Relaxed point defects in Cu2LiAsS4 (I-4)

Each is one defect in a periodic cell, named by the atoms that it adds and removes. Nearby atoms may have rearranged, and its site needn't be the most stable one. Unless it was free, the lattice is the bulk crystal's, which may come from another functional.

One Li vacancy (As6Cu12Li5S24, charge -1), loosely relaxed in r2SCAN:
47
Lattice="2.637 -7.911 -5.3519 2.637 7.911 -5.3519 7.911 -2.637 5.3519" pbc="T T T"
Cu 5.234 -2.591 -7.981
As 7.888 0.009 -8.002
Cu 5.306 2.58 -7.982
S 6.682 -3.941 -6.739
S 9.159 -1.314 -6.73
S 3.935 -1.193 -6.654
S 6.623 1.2 -6.67
S 3.868 3.936 -6.724
Cu 2.698 -2.604 -5.386
Cu 7.859 2.602 -5.401
Cu 2.647 -7.904 -5.348
Li 5.278 -5.258 -5.347
Cu 7.871 -2.584 -5.316
Cu 2.644 2.596 -5.324
S 4.034 1.341 -4.055
S 6.597 -6.67 -3.96
S 9.196 -3.862 -3.976
S 11.864 -1.4 -3.959
S 6.467 -1.344 -4.043
S 9.197 1.4 -3.982
S 6.592 3.873 -3.964
S 3.951 6.667 -3.968
S 3.927 -3.904 -3.947
Cu 7.911 -5.276 -2.678
As 5.294 -2.643 -2.711
Cu 2.691 0.026 -2.733
Cu 7.848 -0.049 -2.739
As 5.233 2.611 -2.713
As 10.553 2.614 -2.688
Cu 7.905 5.266 -2.681
As 10.559 -2.664 -2.649
S 9.354 -6.576 -1.388
S 6.506 -3.972 -1.369
S 4.052 -1.331 -1.4
S 9.288 -1.304 -1.418
S 1.263 1.305 -1.399
S 6.507 1.333 -1.394
S 9.332 3.957 -1.392
Li 7.922 -7.894 0.003
Li 2.646 -2.635 -0.003
Li 7.919 -2.637 0.001
Cu 5.27 0.007 -0.02
Li 7.904 2.651 0.004
S 9.252 -4.044 1.381
S 6.578 -1.234 1.379
S 9.259 1.254 1.394
As 7.929 -0.004 2.667

One As vacancy (As5Cu12Li6S24, charge -5), relaxed in r2SCAN:
47
Lattice="2.637 -7.911 -5.3519 2.637 7.911 -5.3519 7.911 -2.637 5.3519" pbc="T T T"
Cu 5.258 2.63 -7.993
Cu 5.37 -2.728 -7.927
S 3.945 -1.362 -6.774
S 6.662 -4 -6.705
S 9.136 -1.316 -6.698
S 6.683 1.351 -6.697
S 3.848 3.891 -6.674
Li 5.312 -5.214 -5.389
Cu 7.794 -2.651 -5.414
Li 5.225 0.042 -5.32
Cu 2.622 2.521 -5.293
Li 5.314 5.213 -5.304
S 9.198 -3.854 -4.07
S 6.647 -6.678 -4.043
S 3.89 -3.912 -3.97
S 11.867 -1.403 -3.952
S 6.61 -1.34 -3.951
S 9.199 1.343 -4.02
S 4.015 1.421 -4.018
S 6.588 3.872 -4.02
S 3.92 6.633 -3.976
Cu 7.928 -5.259 -2.754
Cu 2.757 0.142 -2.757
As 5.278 -7.906 -2.691
As 5.259 -2.597 -2.701
Cu 7.803 5.123 -2.705
As 10.515 -2.676 -2.647
Cu 7.814 0.126 -2.632
S 9.251 -1.279 -1.454
S 9.29 -6.536 -1.384
S 6.548 -3.958 -1.444
S 4 -1.295 -1.38
S 1.253 1.303 -1.359
S 9.308 3.922 -1.377
S 6.57 1.288 -1.268
Li 7.931 -7.91 -0.015
Cu 5.282 -5.207 0.035
Cu 10.543 -5.225 0.006
Li 7.865 -2.575 0.015
Cu 5.351 -0.054 -0.044
Li 7.9 2.564 -0.02
Cu 10.546 5.252 -0.007
S 9.294 -3.913 1.393
S 9.308 1.284 1.382
S 6.481 -1.334 1.512
As 7.933 -5.301 2.644
As 7.934 0.008 2.635

One As vacancy (As5Cu12Li6S24, charge -3, atomic moments summing to 1.6 μB), relaxed in r2SCAN:
47
Lattice="2.637 -7.911 -5.3519 2.637 7.911 -5.3519 7.911 -2.637 5.3519" pbc="T T T"
Cu 5.34 -2.679 -7.963
As 7.904 -0.014 -8.032
Cu 5.289 2.64 -7.991
S 3.936 -1.333 -6.751
S 6.617 -3.971 -6.726
S 9.146 -1.332 -6.731
S 6.731 1.369 -6.704
S 3.882 3.912 -6.675
Li 5.313 -5.249 -5.39
Cu 7.772 -2.65 -5.434
Cu 2.643 -2.598 -5.348
Li 5.222 0.111 -5.328
Cu 2.657 2.552 -5.264
Li 5.375 5.205 -5.292
S 6.619 -6.713 -4.009
S 3.936 -3.885 -3.967
S 9.193 -3.814 -4.03
S 6.583 -1.35 -3.995
S 9.217 1.381 -4.009
S 6.541 3.8 -3.96
S 3.947 6.654 -4.008
S 11.878 -1.39 -3.946
S 3.964 1.402 -3.941
Cu 7.933 -5.28 -2.755
Cu 2.655 0.092 -2.77
As 10.536 -2.65 -2.661
As 5.275 -2.611 -2.691
As 10.561 2.587 -2.672
Cu 7.793 5.113 -2.744
Cu 7.834 0.053 -2.639
S 9.321 -6.555 -1.4
S 6.56 -3.941 -1.442
S 4.029 -1.319 -1.412
S 9.292 -1.258 -1.423
S 1.214 1.321 -1.366
S 9.309 3.927 -1.39
S 6.575 1.238 -1.295
Li 7.928 -7.909 -0.025
Cu 5.285 -5.148 0.044
Li 7.894 -2.583 0.013
Cu 5.377 -0.045 -0.002
Li 7.859 2.612 -0.033
Cu 10.527 5.253 -0.007
S 9.256 -3.99 1.396
S 9.264 1.293 1.365
S 6.506 -1.342 1.492
As 7.921 0.001 2.635

One As vacancy (As5Cu12Li6S24, charge -4, atomic moments summing to 0.8 μB), relaxed in r2SCAN:
47
Lattice="2.637 -7.911 -5.3519 2.637 7.911 -5.3519 7.911 -2.637 5.3519" pbc="T T T"
As 7.907 -0.01 -8.035
Cu 5.278 2.638 -7.999
Cu 5.382 -2.716 -7.945
S 3.942 -1.36 -6.778
S 6.651 -3.99 -6.681
S 9.138 -1.327 -6.716
S 6.703 1.355 -6.703
S 3.866 3.895 -6.682
Li 5.306 -5.246 -5.381
Cu 7.775 -2.638 -5.4
Cu 2.636 -2.584 -5.343
Li 5.194 0.081 -5.335
Cu 2.629 2.541 -5.291
Li 5.347 5.208 -5.318
S 9.201 -3.833 -4.051
S 6.627 -6.704 -4.014
S 3.925 -3.887 -3.968
S 11.875 -1.392 -3.956
S 6.575 -1.33 -3.973
S 3.992 1.431 -3.991
S 9.193 1.365 -4.02
S 6.564 3.84 -4
S 3.944 6.641 -4
Cu 2.712 0.129 -2.777
Cu 7.945 -5.272 -2.75
As 10.529 -2.658 -2.66
As 5.272 -2.602 -2.693
As 10.561 2.593 -2.693
Cu 7.801 5.1 -2.72
Cu 7.823 0.097 -2.625
S 9.306 -6.543 -1.381
S 6.559 -3.948 -1.45
S 4.02 -1.301 -1.416
S 9.261 -1.27 -1.449
S 1.238 1.308 -1.367
S 9.312 3.922 -1.381
S 6.568 1.262 -1.254
Li 7.92 -7.906 -0.02
Cu 5.279 -5.179 0.024
Li 7.879 -2.578 0.019
Cu 5.353 -0.059 -0.002
Li 7.892 2.584 -0.016
Cu 10.539 5.254 -0.011
S 9.275 -3.95 1.402
S 9.299 1.29 1.375
S 6.487 -1.35 1.51
As 7.929 0.006 2.636

One As vacancy (As5Cu12Li6S24, charge -2, atomic moments summing to 2.3 μB), relaxed in r2SCAN:
47
Lattice="2.637 -7.911 -5.3519 2.637 7.911 -5.3519 7.911 -2.637 5.3519" pbc="T T T"
Cu 5.342 -2.659 -7.975
Cu 5.28 2.635 -7.984
S 6.651 -3.972 -6.787
S 3.924 -1.337 -6.739
S 9.145 -1.319 -6.719
S 6.734 1.348 -6.713
S 3.856 3.919 -6.683
Li 5.342 -5.232 -5.412
Cu 7.762 -2.678 -5.438
Cu 2.649 -2.625 -5.35
Cu 13.17 -2.63 -5.355
Li 5.255 0.077 -5.319
Cu 2.619 2.556 -5.279
Li 5.323 5.214 -5.284
S 6.62 -6.708 -4.008
S 3.94 -3.904 -3.967
S 9.188 -3.822 -4.008
S 6.589 -1.388 -3.976
S 3.935 1.377 -3.99
S 9.234 1.385 -3.976
S 6.6 3.87 -3.959
S 3.944 6.686 -3.993
S 11.876 -1.392 -3.934
Cu 2.664 0.067 -2.78
As 5.287 -7.918 -2.678
Cu 7.92 -5.276 -2.743
As 10.54 -2.659 -2.659
As 5.26 -2.628 -2.687
As 10.558 2.601 -2.658
Cu 7.867 5.174 -2.724
Cu 7.837 0.034 -2.632
S 9.318 -6.566 -1.401
S 6.54 -3.955 -1.415
S 4.022 -1.331 -1.395
S 9.281 -1.288 -1.411
S 1.221 1.323 -1.374
S 6.543 1.284 -1.379
S 9.325 3.929 -1.366
Cu 5.373 0 -0.054
Li 7.931 -7.909 -0.006
Li 7.905 -2.612 0.022
Li 7.826 2.602 -0.046
Cu 5.284 -5.161 0.063
S 9.254 -4.023 1.402
S 6.537 -1.281 1.442
S 9.218 1.274 1.388
As 7.92 0.001 2.659

One interstitial S atom (As6Cu12Li6S25, charge -2), loosely relaxed in r2SCAN:
49
Lattice="2.637 -7.911 -5.3519 2.637 7.911 -5.3519 7.911 -2.637 5.3519" pbc="T T T"
Cu 5.236 -2.531 -7.951
Cu 5.232 2.705 -7.985
As 7.776 0.081 -7.916
S 6.671 -3.869 -6.875
S 3.786 4.027 -6.736
S 3.883 -1.304 -6.645
S 9.067 -1.242 -6.618
S 6.5 1.424 -6.576
Li 5.494 -5.246 -5.353
Cu 7.962 -2.758 -5.381
Cu 2.627 -2.641 -5.295
Cu 13.11 -2.607 -5.348
Li 10.516 0.04 -5.308
Li 5.185 0.049 -5.246
S 6.523 4.304 -4.238
S 6.588 -1.474 -4.117
S 9.135 1.517 -4.088
S 3.966 -3.925 -3.974
S 9.309 -3.912 -3.961
S 3.895 1.497 -4.022
S 6.669 -6.823 -3.937
S 11.858 -1.332 -3.938
S 3.84 6.725 -3.923
Cu 7.906 -0.035 -3.057
As 5.452 2.745 -2.826
Cu 7.938 -5.313 -2.678
As 5.294 -2.636 -2.716
Cu 2.636 0.117 -2.688
As 10.456 2.694 -2.678
As 10.587 -2.648 -2.645
Cu 7.699 5.235 -2.533
S 4.114 -1.211 -1.482
S 6.551 -3.955 -1.437
S 9.318 -1.335 -1.436
S 9.321 -6.594 -1.33
S 9.196 3.94 -1.31
S 1.311 1.326 -1.245
S 7.269 0.513 -1.003
S 5.674 1.777 -0.527
Li 2.493 -2.329 -0.174
Cu 5.157 -5.087 -0.011
Li 7.89 -2.572 -0.003
Cu 10.467 0.062 -0.013
Li 7.947 2.481 0.066
Cu 5.37 -0.431 0.247
S 9.223 -3.989 1.42
S 9.288 1.265 1.538
S 6.667 -1.457 1.716
As 7.977 -0.017 2.781

One interstitial S atom (As6Cu12Li6S25, charge -1, atomic moments summing to 0.8 μB), loosely relaxed in r2SCAN:
49
Lattice="2.637 -7.911 -5.3519 2.637 7.911 -5.3519 7.911 -2.637 5.3519" pbc="T T T"
Cu 5.113 -2.417 -8.069
As 7.952 -0.059 -8.006
Cu 5.284 2.629 -7.993
S 9.18 -1.347 -6.661
S 3.788 -1.247 -6.685
S 6.752 1.316 -6.744
S 3.888 3.917 -6.68
S 6.297 -3.509 -6.528
Li 5.259 0.082 -5.41
Li 5.418 -5.257 -5.3
Cu 2.631 -2.662 -5.305
Cu 13.173 -2.648 -5.34
Cu 7.857 -2.49 -5.237
S 6.71 3.918 -4.056
S 6.67 -6.804 -3.957
S 9.214 -3.836 -3.992
S 6.509 -1.283 -3.952
S 3.876 1.295 -4.014
S 9.248 1.403 -4.018
S 3.957 6.666 -3.984
S 3.949 -3.912 -3.939
S 11.884 -1.404 -3.92
As 4.77 3.159 -2.968
Cu 7.997 -0.027 -2.835
Cu 7.942 -5.305 -2.727
As 5.262 -2.612 -2.675
As 10.495 -2.611 -2.647
Cu 2.606 0.017 -2.638
As 10.553 2.591 -2.633
Cu 7.848 5.131 -2.53
S 9.341 -6.589 -1.382
S 6.578 -3.927 -1.438
S 4.059 -1.295 -1.367
S 9.266 -1.286 -1.41
S 1.307 1.328 -1.258
S 9.32 3.861 -1.284
S 6.894 0.789 -1.062
S 5.567 2.375 -1.051
Cu 5.36 -5.241 -0.068
Li 7.978 -7.917 0.017
Li 2.709 -2.616 -0.009
Li 7.942 -2.641 0.029
Cu 10.517 -0.028 0.025
Li 7.901 2.543 0.064
Cu 5.374 -0.388 0.234
S 9.247 -4.063 1.454
S 9.278 1.246 1.459
S 6.688 -1.465 1.643
As 7.978 -0.035 2.749

One interstitial As atom (As7Cu12Li6S24, charge +3), loosely relaxed in r2SCAN:
49
Lattice="2.637 -7.911 -5.3519 2.637 7.911 -5.3519 7.911 -2.637 5.3519" pbc="T T T"
Cu 5.341 -0.033 -10.573
Cu 5.235 -2.662 -8.027
As 7.829 -0.099 -7.883
S 3.922 3.989 -6.765
S 6.616 -3.958 -6.711
S 3.939 -1.272 -6.702
S 9.17 -1.345 -6.651
S 6.655 1.329 -6.704
Cu 2.712 -2.651 -5.404
Cu 7.807 -2.625 -5.36
Li 5.303 -5.255 -5.276
Li 5.275 0.063 -5.256
Cu 7.862 2.617 -5.308
S 3.967 -3.861 -3.951
S 11.898 -1.369 -3.971
S 9.231 1.432 -3.972
S 3.871 1.471 -3.984
S 6.53 -6.785 -3.911
S 9.165 -3.795 -3.932
S 6.612 -1.355 -3.921
S 6.589 3.882 -3.925
S 3.963 6.599 -3.914
As 9.182 -6.281 -3.821
Cu 7.386 -4.936 -2.946
Cu 2.659 -5.26 -2.683
As 5.239 -2.574 -2.663
Cu 2.702 -0.069 -2.743
Cu 7.96 0.021 -2.681
As 5.208 2.674 -2.693
As 10.651 -2.531 -2.577
Cu 7.893 5.245 -2.637
S 9.585 -6.756 -1.424
S 4.05 -1.272 -1.358
S 9.353 -1.253 -1.363
S 6.528 1.355 -1.421
S 9.475 4.06 -1.447
S 6.39 -3.875 -1.297
S 1.46 1.104 -1.233
Li 7.882 2.972 -0.325
Li 7.921 -7.843 0.005
Li 7.982 -2.655 -0.049
Li 2.672 -2.639 0
Cu 5.387 -0.057 -0.003
Cu 10.537 0.141 -0.016
S 9.295 -4.058 1.314
S 9.222 1.305 1.37
S 6.67 -1.361 1.46
As 7.973 -5.267 2.628
As 8.21 -0.323 2.769

S in place of one Li atom (As6Cu12Li5S25, charge +1), loosely relaxed in r2SCAN:
48
Lattice="2.637 -7.911 -5.3519 2.637 7.911 -5.3519 7.911 -2.637 5.3519" pbc="T T T"
Cu 5.297 -2.603 -8.162
Cu 5.258 2.575 -8.066
S 3.752 -1.418 -6.976
S 6.726 1.282 -6.875
S 9.171 -1.267 -6.815
S 6.651 -3.803 -6.737
S 3.898 3.854 -6.702
Li 5.292 -5.208 -5.385
Cu 7.768 -2.325 -5.364
Cu 7.91 2.558 -5.394
Cu 2.73 2.441 -5.278
Li 5.271 5.209 -5.332
S 5.049 0.056 -4.672
S 6.64 -6.656 -4.103
S 9.035 -3.716 -4.067
S 3.982 6.684 -4.062
S 3.873 -3.889 -4.027
S 11.84 -1.398 -4.028
S 9.221 1.347 -3.993
S 6.683 3.881 -3.978
S 6.559 -1.183 -3.807
S 3.827 1.296 -3.606
As 5.319 -7.876 -2.798
Cu 7.901 -5.267 -2.789
As 10.489 -2.641 -2.769
As 5.158 -2.763 -2.628
Cu 7.999 0.088 -2.564
As 10.533 2.536 -2.643
Cu 2.409 -0.216 -2.464
As 5.398 2.813 -2.535
S 9.295 -6.587 -1.51
S 6.498 -4.027 -1.419
S 9.322 -1.365 -1.361
S 9.318 3.908 -1.391
S 4.04 -1.364 -1.324
S 1.196 1.35 -1.329
S 6.561 1.401 -1.279
Li 7.938 -7.886 -0.069
Cu 10.489 -5.278 -0.087
Li 7.915 -2.724 -0.018
Cu 5.34 -0.034 -0.032
Cu 10.511 5.247 -0.03
Li 7.935 2.72 0.159
S 6.62 -1.287 1.334
S 9.309 1.147 1.34
S 9.201 -4.127 1.399
As 7.921 -0.029 2.628
Cu 5.322 -2.625 2.664

S in place of one Li atom (As6Cu12Li5S25, charge +3), loosely relaxed in r2SCAN:
48
Lattice="2.637 -7.911 -5.3519 2.637 7.911 -5.3519 7.911 -2.637 5.3519" pbc="T T T"
Cu 5.37 -2.563 -7.899
S 9.231 -1.301 -6.784
S 6.774 1.321 -6.774
S 6.799 -3.85 -6.651
S 3.885 3.893 -6.718
S 3.793 -1.357 -6.637
Li 5.379 -5.221 -5.348
Cu 2.631 -2.75 -5.285
Cu 7.987 -2.474 -5.333
S 4.615 0.095 -5.329
Cu 7.885 2.669 -5.338
S 3.277 1.01 -4.221
S 6.692 -6.673 -4.026
S 3.988 -3.919 -3.953
S 9.235 -3.87 -4.005
S 11.928 -1.358 -4.011
S 9.172 1.343 -3.974
S 6.641 -1.437 -3.9
S 6.703 3.958 -3.921
S 3.966 6.696 -3.945
As 10.483 -2.52 -2.822
As 5.358 -7.882 -2.738
Cu 2.687 -5.304 -2.658
Cu 7.947 -5.284 -2.711
Cu 7.799 0.051 -2.688
As 10.496 2.521 -2.652
As 5.305 -2.709 -2.644
As 5.36 2.759 -2.632
Cu 2.438 -0.247 -2.521
S 9.177 -1.328 -1.507
S 9.38 -6.575 -1.448
S 6.55 -4.02 -1.38
S 4.095 -1.314 -1.388
S 9.349 3.936 -1.385
S 1.309 1.34 -1.347
S 6.575 1.397 -1.337
Cu 5.352 0.014 -0.065
Cu 10.325 0.047 -0.147
Li 7.95 -7.847 -0.034
Li 7.934 -2.712 0.009
Li 2.659 -2.633 0.013
Cu 0.059 0.001 -0.034
Li 8.038 2.643 0.078
S 6.676 -1.216 1.332
S 9.146 -4.191 1.392
S 9.385 1.271 1.494
Cu 5.4 -2.575 2.683
As 7.981 -0.015 2.668

S in place of one Li atom (As6Cu12Li5S25, charge -1), loosely relaxed in r2SCAN:
48
Lattice="2.637 -7.911 -5.3519 2.637 7.911 -5.3519 7.911 -2.637 5.3519" pbc="T T T"
Cu 5.027 2.618 -8.159
Cu 5.371 -2.618 -8.051
S 6.603 1.474 -6.946
S 6.718 -4.022 -6.812
S 9.186 -1.145 -6.828
S 3.776 3.948 -6.767
S 4.539 -1.394 -6.279
Cu 8.208 -2.762 -5.718
Cu 7.809 2.544 -5.353
Li 5.246 -5.139 -5.317
Li 5.108 5.202 -5.275
Cu 2.822 -2.474 -5.202
S 5.983 -0.622 -5.069
S 9.155 -3.931 -4.111
S 11.664 -1.349 -4.113
S 6.606 -6.545 -3.991
S 9.153 1.346 -3.995
S 3.805 1.395 -4.004
S 6.535 3.837 -3.991
S 3.868 6.759 -4.041
S 3.909 -3.903 -3.809
S 6.889 -1.895 -3.819
As 5.21 -7.781 -2.775
As 5.209 2.519 -2.762
As 10.566 -2.788 -2.72
Cu 7.947 -0.121 -2.697
As 10.476 2.633 -2.721
Cu 7.835 5.287 -2.722
Cu 7.903 -5.19 -2.643
Cu 2.572 0.051 -2.601
As 5.153 -2.723 -2.414
S 6.475 1.173 -1.504
S 9.46 -6.323 -1.366
S 9.297 -1.391 -1.412
S 9.259 3.983 -1.433
S 1.191 1.42 -1.348
S 6.511 -4 -1.198
S 3.854 -1.315 -1.219
Li 7.945 -7.686 -0.13
Li 7.841 2.571 -0.115
Cu 10.432 -10.469 -0.047
Cu 5.211 0.022 0.01
Cu 10.444 0.013 -0.044
Li 7.905 -2.555 0.059
S 9.221 -3.992 1.397
S 6.561 -1.139 1.414
S 9.251 1.353 1.382
As 7.916 0.128 2.68

S in place of one Li atom (As6Cu12Li5S25, charge -3), loosely relaxed in r2SCAN:
48
Lattice="2.637 -7.911 -5.3519 2.637 7.911 -5.3519 7.911 -2.637 5.3519" pbc="T T T"
S 6.424 -1.138 -9.2
Cu 5.208 -2.789 -8.029
Cu 5.229 2.7 -7.963
As 7.834 0.117 -7.946
S 3.444 -1.965 -6.734
S 9.115 -1.231 -6.706
S 6.676 1.451 -6.658
S 6.667 -3.782 -6.56
S 3.94 3.984 -6.574
S 4.763 -0.851 -5.707
Cu 2.875 2.357 -5.502
Li 5.277 -5.26 -5.396
Cu 2.649 -7.735 -5.32
Cu 7.961 -2.483 -5.226
S 4 0.662 -4.53
S 11.893 -0.959 -4.229
S 6.58 -6.668 -3.982
S 9.326 -3.775 -3.992
S 4.033 -3.971 -3.854
S 9.056 1.489 -3.922
S 6.542 4.024 -3.85
S 6.837 -1.305 -3.668
Cu 7.937 -5.177 -2.755
Cu 2.684 -0.167 -2.841
As 5.397 -2.578 -2.672
As 10.715 -2.416 -2.733
As 10.459 2.628 -2.573
As 5.085 2.722 -2.62
Cu 7.812 0.311 -2.437
S 9.239 -6.708 -1.58
S 9.237 -1.206 -1.495
S 1.383 1.215 -1.508
S 4.074 -1.3 -1.385
S 6.568 -3.954 -1.344
S 9.288 4.091 -1.304
S 6.464 1.577 -1.193
Li 7.728 -7.672 -0.053
Li 8.053 -2.646 -0.056
Cu 5.299 0.024 -0.007
Cu 5.209 -5.099 0.061
Li 2.608 -2.475 0.135
Li 8.062 2.684 0.147
Cu 10.313 -5.78 0.221
S 6.614 -1.314 1.308
S 9.451 1.033 1.269
S 9.19 -4.207 1.37
As 7.992 -0.098 2.569
Cu 5.269 -2.538 2.729

S in place of one Li atom (As6Cu12Li5S25, charge -2, atomic moments summing to 0.8 μB), loosely relaxed in r2SCAN:
48
Lattice="2.637 -7.911 -5.3519 2.637 7.911 -5.3519 7.911 -2.637 5.3519" pbc="T T T"
S 6.439 -1.146 -9.213
Cu 5.218 -2.758 -8.018
As 7.841 0.111 -7.961
Cu 5.228 2.701 -7.982
S 3.48 -1.875 -6.731
S 9.125 -1.203 -6.697
S 6.668 1.444 -6.674
S 6.677 -3.774 -6.564
S 3.904 3.987 -6.612
S 4.776 -0.823 -5.637
Cu 2.821 2.367 -5.505
Li 5.308 -5.259 -5.39
Cu 2.666 -7.755 -5.349
Cu 7.936 -2.466 -5.239
Li 5.243 5.417 -5.227
S 3.976 0.698 -4.502
S 11.886 -1.044 -4.198
S 6.595 -6.678 -3.976
S 9.3 -3.78 -4.024
S 4.048 -3.964 -3.868
S 9.07 1.486 -3.918
S 6.544 4.024 -3.845
S 6.821 -1.317 -3.659
Cu 7.933 -5.187 -2.762
As 10.629 -2.429 -2.769
Cu 2.678 -0.168 -2.826
As 5.389 -2.596 -2.637
As 10.462 2.615 -2.591
As 5.081 2.717 -2.627
Cu 7.794 0.312 -2.461
S 9.286 -6.695 -1.575
S 9.216 -1.215 -1.516
S 1.391 1.232 -1.495
S 4.077 -1.305 -1.374
S 6.569 -3.971 -1.332
S 9.32 4.058 -1.332
S 6.467 1.585 -1.192
Li 8.048 -2.647 -0.051
Li 7.773 -7.672 -0.041
Cu 5.313 0.023 -0.01
Cu 5.189 -5.116 0.067
Li 8.067 2.681 0.142
Cu 10.341 -5.766 0.206
S 6.624 -1.303 1.321
S 9.433 1.045 1.298
S 9.182 -4.207 1.386
As 8.003 -0.109 2.578
Cu 5.262 -2.538 2.736

S in place of one Cu atom (As6Cu11Li6S25, charge +1), loosely relaxed in r2SCAN:
48
Lattice="2.637 -7.911 -5.3519 2.637 7.911 -5.3519 7.911 -2.637 5.3519" pbc="T T T"
S 5.4 0.047 -9.899
S 6.5 -1.298 -8.818
Cu 5.037 -2.886 -7.86
S 6.673 -4.02 -6.736
S 9.266 -1.397 -6.683
S 3.848 4.024 -6.714
S 3.796 -1.4 -6.633
S 6.803 1.356 -6.581
Li 5.171 -5.378 -5.483
Cu 7.907 -2.67 -5.37
Li 5.259 -0.002 -5.382
S 9.295 1.309 -4.079
S 3.918 1.428 -4.086
S 6.579 -6.645 -4.016
S 4 -3.936 -3.993
S 9.187 -3.932 -4.021
S 6.585 -1.396 -4.029
S 6.53 3.961 -4.037
S 12.08 -1.367 -3.464
Cu 2.612 -0.007 -2.848
Cu 7.897 0.012 -2.775
As 5.249 2.631 -2.775
Cu 7.89 -5.297 -2.703
As 5.286 -2.63 -2.714
As 10.407 -2.791 -2.561
As 5.471 -7.805 -2.485
Cu 2.872 -5.041 -2.402
S 1.188 1.351 -1.667
S 9.35 3.941 -1.62
S 9.286 -6.657 -1.477
S 3.998 -1.288 -1.491
S 6.497 1.331 -1.491
S 6.549 -3.916 -1.407
S 9.266 -1.284 -1.424
Li 7.899 2.743 -0.213
Cu 5.201 0.064 -0.117
Cu 10.523 -5.469 -0.019
Li 7.924 -2.622 0.006
Li 2.532 -2.478 -0.005
Cu 10.481 0.042 -0.045
Li 8.139 -8.057 0.051
Cu 5.361 -5.149 0.074
S 6.519 -1.202 1.216
S 9.145 1.329 1.226
S 9.252 -4.11 1.262
As 7.872 -0.001 2.491
As 7.91 -5.299 2.558
Cu 5.303 -2.62 2.552

Li in place of one S atom (As6Cu12Li7S23, charge +1), loosely relaxed in r2SCAN:
48
Lattice="2.637 -7.911 -5.3519 2.637 7.911 -5.3519 7.911 -2.637 5.3519" pbc="T T T"
Cu 5.265 -2.605 -8.046
As 7.864 0.014 -8.002
Cu 5.254 2.62 -8.021
S 6.668 -3.829 -6.748
S 3.882 -1.354 -6.727
S 9.182 -1.263 -6.747
S 6.669 1.36 -6.708
S 3.879 3.964 -6.721
Li 5.338 -5.218 -5.38
Cu 13.108 -2.618 -5.383
Cu 7.949 -2.542 -5.366
Li 5.159 0.106 -5.405
Cu 2.632 -2.655 -5.333
Cu 2.648 2.668 -5.336
Cu 7.829 2.725 -5.315
S 6.584 -6.682 -3.972
S 3.943 -3.907 -3.96
S 9.179 -3.863 -4
S 11.843 -1.382 -3.962
S 6.562 -1.329 -3.98
S 9.142 1.457 -3.971
S 6.524 4.045 -4.026
S 3.884 6.734 -3.964
S 4.01 1.534 -3.874
Cu 8.31 -0.357 -3.026
Cu 7.941 -5.31 -2.718
As 5.306 -2.739 -2.667
As 10.579 -2.693 -2.681
Cu 2.615 0.092 -2.683
As 10.538 2.636 -2.642
Li 5.524 0.25 -2.519
As 5.446 2.77 -2.522
S 9.324 -6.59 -1.391
S 6.544 -4.021 -1.38
S 9.379 -1.363 -1.355
S 4.093 -1.257 -1.395
S 9.247 3.943 -1.378
S 1.253 1.338 -1.319
Li 7.893 -7.849 0.025
Li 7.994 -2.722 -0.028
Li 2.551 -2.508 -0.032
Li 7.866 2.595 0.015
Cu 5.005 -0.471 0.435
S 9.267 -4.05 1.439
S 6.741 -1.323 1.401
S 9.241 1.256 1.379
Cu 5.267 -2.585 2.631
As 7.963 0.008 2.711

Li in place of one S atom (As6Cu12Li7S23, charge -1), loosely relaxed in r2SCAN:
48
Lattice="2.637 -7.911 -5.3519 2.637 7.911 -5.3519 7.911 -2.637 5.3519" pbc="T T T"
Cu 5.279 -2.632 -8.023
As 7.854 0.054 -7.999
S 6.709 -3.885 -6.769
S 9.165 -1.263 -6.75
S 3.889 -1.379 -6.715
S 6.63 1.365 -6.686
S 3.889 3.972 -6.739
Li 5.339 -5.283 -5.445
Cu 7.938 -2.562 -5.355
Cu 13.111 -2.602 -5.379
Li 5.246 0.002 -5.377
Cu 2.659 -2.669 -5.283
S 3.996 -4.004 -4.052
S 9.224 -3.882 -4.052
S 6.553 4.052 -4.064
S 11.845 -1.358 -3.97
S 4.056 1.544 -3.973
S 6.557 -6.579 -3.893
S 6.54 -1.407 -3.936
S 9.099 1.42 -3.91
S 3.859 6.735 -3.935
Cu 8.265 -0.402 -2.984
Cu 8.036 -5.305 -2.771
Cu 2.617 0.198 -2.782
Cu 2.648 -5.252 -2.705
As 10.602 -2.706 -2.691
As 5.486 2.734 -2.585
As 5.248 -2.843 -2.456
Li 5.405 0.132 -2.531
S 9.288 -6.55 -1.374
S 1.256 1.296 -1.38
S 9.243 3.968 -1.391
S 6.757 -4.172 -1.324
S 9.395 -1.395 -1.345
S 3.814 -0.942 -1.265
Li 7.851 -7.821 0.028
Cu 5.229 -5.204 0.01
Li 7.977 -2.72 0
Li 2.546 -2.457 -0.034
Cu 10.549 0.05 -0.012
Li 7.916 2.579 -0.005
Cu 4.98 -0.334 0.461
S 9.291 -4.018 1.422
S 6.697 -1.265 1.352
S 9.245 1.25 1.386
Cu 5.274 -2.554 2.618
As 7.911 -5.259 2.679
As 7.925 0.018 2.747
